Relaxed structures: P-6m2 WN(0001) on Pm-3m Ni3Si(111)

3 cells of WN(0001) on 1 of Ni3Si(111), with [1-100] along [10-1]; the film is strained by −0.8% and −0.8% in the plane and +0.7% along its normal. The learned potential PET-MAD placed the film on the substrate, for up to three pairs of terminations. DFT then relaxed up to 6 Å on each side of the interface, with the rest of the substrate held and the rest of the film rigid, and the same atoms of each slab alone.

The interface (12 N, 18 Ni, 6 Si and 12 W atoms), relaxed in r2SCAN+rVV10:
48
Lattice="4.8902 0 0 -2.4451 4.235 0 0 0 35.84" pbc="T T F"
Ni 0.002 1.432 6.972
Si 2.444 1.417 6.981
Ni -1.203 3.525 6.977
Ni 1.215 3.525 6.97
Si 0.004 2.826 8.917
Ni 1.216 0.71 8.955
Ni 3.663 0.707 8.95
Ni 2.444 2.828 8.954
Si 0.001 0.002 10.936
Ni -1.222 2.117 10.927
Ni 1.22 2.121 10.928
Ni -0.002 4.234 10.927
Ni 0.044 1.414 12.926
Si 2.442 1.413 12.906
Ni -1.248 3.488 12.925
Ni 1.195 3.569 12.927
Ni 1.277 0.62 14.916
Ni 3.716 0.803 14.915
Si -0.001 2.826 14.928
Ni 2.339 2.825 14.918
Ni 2.659 0.003 16.945
Si 4.888 0 16.866
Ni 1.113 1.932 16.947
Ni -1.325 2.306 16.95
W -0.783 1.361 19.112
W 1.653 2.869 19.104
W -0.872 4.222 19.105
N 0.829 1.427 20.586
N 3.27 2.795 20.591
N 0.791 4.224 20.593
W 4.077 1.386 21.996
W 1.628 2.816 22
W -0.826 4.218 21.997
N 0.814 1.398 23.443
N 3.261 2.806 23.447
N 0.81 4.222 23.451
W 4.074 1.398 24.888
W 1.629 2.81 24.888
W -0.816 4.222 24.888
N 0.815 1.398 26.27
N 3.26 2.81 26.27
N 0.815 4.221 26.27
W 4.076 1.398 27.803
W 1.631 2.81 27.803
W -0.814 4.221 27.803
N 0.815 1.399 28.943
N 3.26 2.811 28.943
N 0.815 4.222 28.943

The strained slab of P-6m2 WN(0001) alone (12 N and 12 W atoms), relaxed in r2SCAN+rVV10:
24
Lattice="4.8902 0 0 -2.4451 4.235 0 0 0 23.04" pbc="T T F"
W 4.067 1.392 6.59
W 1.622 2.804 6.59
W -0.824 4.216 6.591
N 0.806 1.391 8.026
N 3.251 2.802 8.026
N 0.806 4.214 8.026
W 4.066 1.391 9.451
W 1.621 2.803 9.451
W -0.824 4.214 9.451
N 0.81 1.398 10.915
N 3.255 2.809 10.915
N 0.81 4.221 10.915
W 4.072 1.4 12.347
W 1.626 2.812 12.347
W -0.819 4.223 12.347
N 0.812 1.4 13.729
N 3.257 2.811 13.729
N 0.812 4.223 13.729
W 4.073 1.4 15.263
W 1.628 2.812 15.263
W -0.817 4.223 15.263
N 0.812 1.401 16.402
N 3.257 2.813 16.402
N 0.812 4.224 16.402
